Relaxed point defects in Sc2Se3 (Fddd)

Each is one defect in a periodic cell, named by the atoms that it adds and removes. Nearby atoms may have rearranged, and its site needn't be the most stable one. Unless it was free, the lattice is the bulk crystal's, which may come from another functional.

Sn in place of one Se atom (Sc24Se35Sn, charge +3, atomic moments summing to 0.6 μB), relaxed in r2SCAN:
60
Lattice="0 -10.8794 0 0 -5.4397 11.5431 -11.5876 -5.4397 0" pbc="T T T"
Sc -10.832 -14.945 0.842
Sc -6.725 -9.543 0.928
Se -2.852 -12.265 1.023
Se -6.726 -6.865 1.026
Se -2.927 -6.78 1.025
Se -10.635 -6.712 1.007
Sc -2.862 -4.086 0.983
Se -10.529 -12.321 1.074
Se -6.824 -12.235 1.052
Sn -7.351 -14.998 1.52
Sc -0.963 -12.253 2.92
Sc -4.757 -12.189 2.918
Se -8.666 -9.529 2.891
Se -4.869 -9.519 2.887
Se -0.858 -9.523 2.929
Sc -8.745 -6.98 2.88
Sc -0.971 -6.796 2.889
Se -4.808 -4.076 2.907
Se -0.998 -4.084 2.918
Sc -8.725 -12.064 3.014
Sc -4.768 -6.846 2.968
Se -6.839 -6.792 4.73
Se -10.556 -17.606 4.766
Se -10.648 -12.336 4.813
Se -2.91 -12.262 4.807
Se -6.729 -12.214 4.771
Se -2.855 -6.768 4.808
Sc -6.721 -9.501 4.862
Sc -2.878 -4.074 4.855
Sc -10.791 -14.978 5.024
Sc -8.682 -17.67 6.766
Se -8.757 -14.972 6.763
Se -4.821 -14.934 6.758
Sc -4.832 -12.242 6.768
Se -8.656 -9.485 6.783
Se -4.854 -9.536 6.784
Se -0.991 -9.504 6.841
Sc -0.994 -6.791 6.792
Se -1.013 -4.106 6.775
Sc -6.778 -14.944 8.625
Sc -10.665 -9.521 8.574
Se -10.611 -17.677 8.664
Se -6.798 -17.669 8.681
Sc -2.957 -14.958 8.662
Sc -10.623 -14.942 8.736
Se -10.665 -12.226 8.68
Se -6.728 -12.227 8.676
Se -2.92 -12.231 8.664
Sc -6.746 -9.517 8.659
Sc -2.931 -9.504 8.697
Se -2.897 -6.795 8.68
Sc -8.735 -17.639 10.536
Se -0.986 -14.973 10.509
Sc -4.787 -12.254 10.546
Se -8.659 -14.969 10.57
Se -4.88 -14.948 10.555
Se -4.839 -9.561 10.607
Se -8.756 -9.487 10.565
Se -1.005 -9.499 10.575
Sc -0.994 -6.816 10.57

Mn in place of one Sc atom (MnSc23Se36, charge +4, atomic moments summing to 2.4 μB), relaxed in r2SCAN:
60
Lattice="0 -10.8794 0 0 -5.4397 11.5431 -11.5876 -5.4397 0" pbc="T T T"
Mn -10.617 -14.961 0.954
Se -10.604 -12.431 0.987
Se -2.846 -12.253 0.995
Se -6.801 -12.228 0.993
Sc -6.756 -9.527 0.955
Se -6.722 -6.825 0.999
Se -2.927 -6.776 0.991
Se -10.636 -6.603 0.979
Sc -2.892 -4.077 0.959
Se -8.853 -14.964 2.733
Se -0.798 -9.513 2.717
Sc -4.825 -12.235 2.848
Sc -0.968 -12.262 2.92
Sc -8.682 -12.212 2.919
Se -8.681 -9.518 2.87
Se -4.865 -9.522 2.89
Sc -8.673 -6.835 2.858
Sc -4.824 -6.793 2.911
Sc -0.982 -6.767 2.857
Se -4.79 -4.069 2.887
Se -0.968 -4.077 2.871
Se -10.587 -17.648 4.768
Sc -10.624 -14.957 4.834
Se -10.662 -12.265 4.76
Se -6.731 -12.225 4.771
Se -2.926 -12.248 4.767
Sc -6.769 -9.522 4.814
Se -6.806 -6.815 4.766
Se -2.852 -6.782 4.772
Sc -2.897 -4.073 4.809
Sc -8.687 -17.689 6.736
Se -8.715 -14.987 6.745
Sc -4.824 -12.233 6.735
Se -0.936 -9.481 6.748
Sc -0.957 -6.781 6.735
Se -4.773 -14.928 6.781
Se -8.652 -9.501 6.795
Se -4.876 -9.539 6.778
Se -0.999 -4.087 6.783
Sc -6.756 -14.964 8.63
Sc -2.901 -9.505 8.629
Se -10.592 -17.666 8.654
Se -6.801 -17.697 8.668
Sc -10.623 -14.949 8.679
Sc -2.891 -14.931 8.705
Se -10.651 -12.238 8.655
Se -6.728 -12.239 8.662
Se -2.925 -12.23 8.665
Sc -10.626 -9.517 8.654
Sc -6.758 -9.532 8.705
Se -2.858 -6.77 8.659
Se -8.671 -14.979 10.548
Se -0.991 -9.482 10.545
Sc -8.699 -17.677 10.576
Se -0.875 -14.959 10.627
Se -4.86 -14.939 10.551
Sc -4.829 -12.233 10.582
Se -8.791 -9.502 10.618
Se -4.794 -9.531 10.557
Sc -0.964 -6.778 10.569

Mn in place of one Sc atom (MnSc23Se36, charge +2, atomic moments summing to 3.8 μB), relaxed in r2SCAN:
60
Lattice="0 -10.8794 0 0 -5.4397 11.5431 -11.5876 -5.4397 0" pbc="T T T"
Mn -10.624 -14.958 0.968
Se -10.598 -12.437 0.983
Se -2.845 -12.257 1
Se -6.808 -12.218 0.999
Sc -6.755 -9.521 0.957
Se -6.718 -6.825 0.999
Se -2.934 -6.771 0.997
Se -10.64 -6.599 0.983
Sc -2.897 -4.072 0.958
Se -8.856 -14.962 2.733
Se -0.802 -9.516 2.737
Sc -4.827 -12.233 2.849
Sc -0.965 -12.264 2.918
Sc -8.683 -12.212 2.921
Se -8.684 -9.521 2.866
Se -4.866 -9.52 2.889
Sc -8.675 -6.833 2.857
Sc -4.825 -6.794 2.912
Sc -0.978 -6.765 2.854
Se -4.787 -4.069 2.889
Se -0.972 -4.075 2.868
Se -10.58 -17.646 4.765
Sc -10.62 -14.956 4.836
Se -10.665 -12.269 4.76
Se -6.73 -12.223 4.768
Se -2.924 -12.247 4.763
Sc -6.766 -9.519 4.808
Se -6.812 -6.814 4.767
Se -2.845 -6.778 4.766
Sc -2.893 -4.073 4.81
Sc -8.696 -17.689 6.745
Se -8.714 -14.986 6.746
Sc -4.824 -12.238 6.743
Se -0.936 -9.484 6.746
Sc -0.957 -6.783 6.742
Se -4.772 -14.926 6.782
Se -8.648 -9.498 6.792
Se -4.885 -9.544 6.784
Se -1.001 -4.093 6.786
Sc -6.755 -14.961 8.635
Sc -2.898 -9.505 8.634
Se -10.593 -17.666 8.656
Se -6.794 -17.69 8.659
Sc -10.621 -14.95 8.674
Sc -2.888 -14.938 8.703
Se -10.65 -12.236 8.656
Se -6.725 -12.235 8.66
Se -2.925 -12.228 8.663
Sc -10.624 -9.512 8.656
Sc -6.764 -9.529 8.705
Se -2.858 -6.775 8.659
Se -8.669 -14.992 10.545
Se -0.989 -9.477 10.543
Sc -8.692 -17.691 10.561
Se -0.872 -14.962 10.615
Se -4.861 -14.937 10.552
Sc -4.825 -12.237 10.576
Se -8.796 -9.506 10.618
Se -4.792 -9.537 10.55
Sc -0.963 -6.776 10.563

Mn in place of one Sc atom (MnSc23Se36, atomic moments summing to 3.9 μB), relaxed in r2SCAN:
60
Lattice="0 -10.8794 0 0 -5.4397 11.5431 -11.5876 -5.4397 0" pbc="T T T"
Se -10.593 -12.443 0.996
Se -2.858 -12.259 1.001
Se -6.794 -12.209 0.996
Sc -6.767 -9.519 0.968
Se -6.718 -6.823 0.998
Se -2.936 -6.767 0.994
Se -10.646 -6.595 0.994
Sc -2.889 -4.07 0.967
Mn -10.624 -14.959 1.061
Se -8.727 -14.953 2.861
Sc -8.677 -12.254 2.914
Sc -4.829 -12.234 2.853
Sc -0.971 -12.215 2.915
Se -8.681 -9.517 2.865
Se -4.864 -9.515 2.882
Se -0.929 -9.516 2.862
Sc -8.675 -6.777 2.86
Sc -4.825 -6.795 2.909
Sc -0.981 -6.812 2.859
Se -4.79 -4.074 2.881
Se -0.974 -4.073 2.864
Se -10.579 -17.643 4.76
Sc -10.62 -14.954 4.812
Se -10.663 -12.267 4.757
Se -2.934 -12.26 4.766
Se -6.721 -12.211 4.768
Sc -6.769 -9.518 4.794
Se -6.797 -6.826 4.768
Se -2.858 -6.767 4.768
Sc -2.886 -4.073 4.795
Sc -8.694 -17.685 6.738
Sc -4.826 -12.237 6.747
Sc -0.959 -6.793 6.738
Se -8.724 -14.988 6.765
Se -4.776 -14.924 6.771
Se -4.878 -9.551 6.773
Se -8.652 -9.492 6.763
Se -0.931 -9.486 6.761
Se -1.002 -4.105 6.768
Se -6.787 -17.674 8.644
Sc -6.751 -14.955 8.629
Sc -10.619 -9.513 8.645
Sc -2.902 -9.509 8.628
Se -2.866 -6.789 8.644
Se -10.585 -17.669 8.654
Sc -10.623 -14.952 8.681
Sc -2.878 -14.942 8.697
Se -10.655 -12.234 8.655
Se -6.73 -12.238 8.656
Se -2.924 -12.226 8.658
Sc -6.779 -9.519 8.696
Se -8.665 -15.014 10.544
Se -0.915 -14.974 10.542
Se -4.87 -14.931 10.544
Se -8.738 -9.503 10.545
Se -4.786 -9.545 10.541
Se -0.993 -9.465 10.544
Sc -8.675 -17.723 10.552
Sc -4.828 -12.239 10.569
Sc -0.978 -6.755 10.553

Mn in place of one Sc atom (MnSc23Se36, charge -2, atomic moments summing to 4 μB), relaxed in r2SCAN:
60
Lattice="0 -10.8794 0 0 -5.4397 11.5431 -11.5876 -5.4397 0" pbc="T T T"
Sc -6.78 -9.527 0.946
Sc -2.867 -4.081 0.948
Sc -10.618 -14.964 0.964
Se -10.592 -12.266 1.003
Se -2.855 -12.262 0.995
Se -6.803 -12.22 0.997
Se -10.653 -6.779 1.003
Se -6.721 -6.825 0.997
Se -2.937 -6.782 0.994
Sc -4.826 -12.245 2.842
Se -8.732 -14.964 2.892
Sc -8.688 -12.247 2.911
Sc -0.965 -12.242 2.908
Se -8.658 -9.524 2.884
Se -4.871 -9.525 2.879
Se -0.924 -9.524 2.882
Sc -8.688 -6.801 2.861
Sc -4.824 -6.803 2.912
Sc -0.97 -6.806 2.858
Se -4.789 -4.084 2.87
Se -0.996 -4.084 2.895
Se -10.585 -17.662 4.765
Sc -10.627 -14.966 4.83
Se -10.658 -12.265 4.767
Se -2.937 -12.268 4.767
Se -6.714 -12.219 4.763
Sc -6.762 -9.522 4.8
Se -6.791 -6.829 4.767
Se -2.859 -6.777 4.766
Sc -2.906 -4.088 4.797
Sc -4.824 -12.231 6.74
Sc -8.702 -17.664 6.753
Se -8.713 -14.989 6.762
Se -4.787 -14.928 6.771
Se -8.641 -9.491 6.771
Se -4.864 -9.542 6.77
Se -0.942 -9.483 6.762
Sc -0.939 -6.805 6.757
Se -1.015 -4.104 6.77
Se -10.587 -17.697 8.646
Mn -10.62 -14.963 8.624
Sc -6.797 -14.953 8.627
Se -6.728 -12.228 8.649
Sc -10.624 -9.516 8.633
Sc -2.862 -9.521 8.632
Se -6.793 -17.674 8.66
Sc -2.898 -14.964 8.686
Se -10.652 -12.21 8.652
Se -2.926 -12.247 8.658
Sc -6.751 -9.512 8.682
Se -2.861 -6.801 8.651
Se -8.658 -14.989 10.539
Se -4.868 -14.929 10.539
Se -8.718 -9.489 10.545
Se -4.784 -9.542 10.54
Se -1.005 -9.488 10.547
Sc -0.938 -6.815 10.549
Sc -8.721 -17.659 10.552
Se -0.934 -14.987 10.55
Sc -4.829 -12.233 10.567

Mn in place of one Sc atom (MnSc23Se36, charge -1, atomic moments summing to 4.6 μB), relaxed in r2SCAN:
60
Lattice="0 -10.8794 0 0 -5.4397 11.5431 -11.5876 -5.4397 0" pbc="T T T"
Se -10.581 -12.294 0.996
Se -2.86 -12.258 0.996
Se -6.794 -12.21 0.991
Sc -6.769 -9.517 0.964
Se -6.715 -6.822 0.993
Se -2.938 -6.767 0.989
Se -10.66 -6.735 0.994
Sc -2.887 -4.071 0.962
Mn -10.621 -14.954 1.116
Sc -8.704 -6.765 2.833
Sc -0.953 -6.825 2.833
Se -8.684 -14.951 2.945
Sc -8.701 -12.258 2.891
Sc -4.83 -12.235 2.855
Sc -0.95 -12.213 2.893
Se -8.657 -9.514 2.872
Se -4.866 -9.514 2.878
Se -0.969 -9.522 2.94
Sc -4.825 -6.796 2.909
Se -4.786 -4.076 2.878
Se -1 -4.08 2.871
Se -10.581 -17.649 4.761
Sc -10.622 -14.955 4.781
Se -10.662 -12.262 4.76
Se -2.94 -12.274 4.761
Se -6.716 -12.201 4.763
Sc -6.77 -9.515 4.795
Se -6.798 -6.829 4.758
Se -2.857 -6.765 4.76
Sc -2.882 -4.079 4.798
Sc -8.687 -17.678 6.736
Sc -4.826 -12.237 6.733
Sc -0.965 -6.799 6.735
Se -8.734 -14.989 6.785
Se -4.786 -14.924 6.762
Se -8.658 -9.483 6.756
Se -4.867 -9.549 6.766
Se -0.921 -9.486 6.782
Se -0.995 -4.112 6.762
Se -10.59 -17.668 8.644
Sc -6.756 -14.959 8.626
Se -10.651 -12.235 8.645
Se -6.721 -12.239 8.647
Se -2.932 -12.223 8.65
Sc -2.899 -9.503 8.626
Se -2.859 -6.79 8.65
Se -6.793 -17.671 8.651
Sc -10.622 -14.954 8.693
Sc -2.875 -14.95 8.686
Sc -10.619 -9.513 8.665
Sc -6.783 -9.509 8.685
Se -8.648 -15.001 10.54
Se -0.941 -14.978 10.515
Se -4.867 -14.928 10.538
Se -8.708 -9.5 10.515
Se -4.789 -9.548 10.538
Se -1.007 -9.477 10.54
Sc -8.708 -17.717 10.579
Sc -4.828 -12.238 10.564
Sc -0.946 -6.764 10.58

Mn in place of one Sc atom (MnSc23Se36, charge +1, atomic moments summing to 3.1 μB), relaxed in r2SCAN:
60
Lattice="0 -10.8794 0 0 -5.4397 11.5431 -11.5876 -5.4397 0" pbc="T T T"
Mn -10.635 -14.95 0.977
Se -10.608 -12.434 0.993
Se -2.859 -12.258 1.005
Se -6.817 -12.207 1.003
Sc -6.762 -9.517 0.964
Se -6.734 -6.822 1.006
Se -2.944 -6.761 1.003
Se -10.659 -6.588 0.991
Sc -2.915 -4.067 0.964
Se -8.865 -14.951 2.74
Se -0.817 -9.514 2.741
Sc -0.985 -12.264 2.922
Sc -8.689 -12.203 2.924
Sc -4.837 -12.232 2.85
Se -8.699 -9.518 2.865
Se -4.874 -9.516 2.899
Sc -8.69 -6.829 2.862
Sc -4.837 -6.793 2.912
Sc -0.989 -6.755 2.86
Se -4.804 -4.071 2.897
Se -0.977 -4.068 2.866
Se -10.594 -17.641 4.763
Sc -10.633 -14.952 4.841
Se -10.674 -12.267 4.763
Se -6.74 -12.218 4.764
Se -2.936 -12.243 4.766
Sc -6.779 -9.514 4.812
Se -6.823 -6.813 4.765
Se -2.856 -6.77 4.765
Sc -2.903 -4.069 4.811
Sc -8.712 -17.685 6.748
Se -8.729 -14.985 6.751
Se -4.781 -14.917 6.783
Sc -4.84 -12.232 6.756
Se -8.663 -9.491 6.794
Se -4.897 -9.541 6.78
Se -0.949 -9.474 6.752
Sc -0.968 -6.775 6.75
Se -1.011 -4.088 6.789
Sc -6.771 -14.963 8.636
Sc -2.916 -9.505 8.636
Se -10.603 -17.67 8.658
Se -6.805 -17.686 8.659
Sc -10.633 -14.95 8.678
Sc -2.894 -14.939 8.704
Se -10.661 -12.234 8.66
Se -6.742 -12.241 8.663
Se -2.936 -12.225 8.665
Sc -10.637 -9.511 8.66
Sc -6.778 -9.528 8.704
Se -2.875 -6.78 8.659
Se -8.676 -14.993 10.549
Se -4.876 -14.928 10.546
Se -1.005 -9.47 10.543
Sc -8.7 -17.689 10.559
Se -0.887 -14.966 10.613
Sc -4.839 -12.232 10.577
Se -8.791 -9.496 10.601
Se -4.803 -9.535 10.552
Sc -0.98 -6.775 10.559

Mn in place of one Sc atom (MnSc23Se36, charge +3, atomic moments summing to 3.1 μB), relaxed in r2SCAN:
60
Lattice="0 -10.8794 0 0 -5.4397 11.5431 -11.5876 -5.4397 0" pbc="T T T"
Mn -10.627 -14.952 0.964
Se -10.615 -12.427 0.988
Se -6.821 -12.223 0.997
Se -2.855 -12.248 1.003
Sc -6.767 -9.52 0.959
Se -6.736 -6.82 1.002
Se -2.939 -6.771 0.997
Se -10.649 -6.597 0.986
Sc -2.91 -4.069 0.958
Se -8.87 -14.963 2.737
Se -0.803 -9.507 2.733
Sc -0.975 -12.259 2.923
Sc -8.695 -12.208 2.922
Sc -4.843 -12.23 2.851
Se -8.69 -9.515 2.873
Se -4.881 -9.519 2.893
Sc -8.69 -6.833 2.862
Sc -4.836 -6.79 2.91
Sc -0.992 -6.758 2.861
Se -4.799 -4.064 2.889
Se -0.987 -4.072 2.871
Se -10.595 -17.648 4.774
Sc -10.633 -14.955 4.842
Se -10.673 -12.264 4.763
Se -6.745 -12.219 4.773
Se -2.94 -12.247 4.764
Sc -6.778 -9.517 4.816
Se -6.819 -6.81 4.765
Se -2.864 -6.781 4.773
Sc -2.908 -4.072 4.813
Sc -8.702 -17.686 6.737
Se -8.727 -14.983 6.745
Sc -4.84 -12.229 6.737
Sc -0.973 -6.774 6.734
Se -4.783 -14.922 6.787
Se -8.662 -9.497 6.793
Se -4.893 -9.535 6.782
Se -0.948 -9.477 6.75
Se -1.013 -4.083 6.782
Sc -6.768 -14.959 8.633
Sc -2.915 -9.501 8.635
Se -10.596 -17.659 8.657
Se -6.817 -17.692 8.668
Sc -10.633 -14.946 8.681
Sc -2.897 -14.933 8.707
Se -10.67 -12.234 8.658
Se -6.733 -12.233 8.668
Se -2.945 -12.228 8.666
Sc -10.638 -9.508 8.653
Sc -6.775 -9.528 8.706
Se -2.862 -6.767 8.663
Se -8.679 -14.983 10.55
Se -1.003 -9.478 10.547
Sc -8.709 -17.683 10.574
Se -0.88 -14.953 10.619
Se -4.874 -14.938 10.553
Sc -4.838 -12.232 10.589
Se -8.806 -9.505 10.614
Se -4.807 -9.528 10.555
Sc -0.974 -6.774 10.575
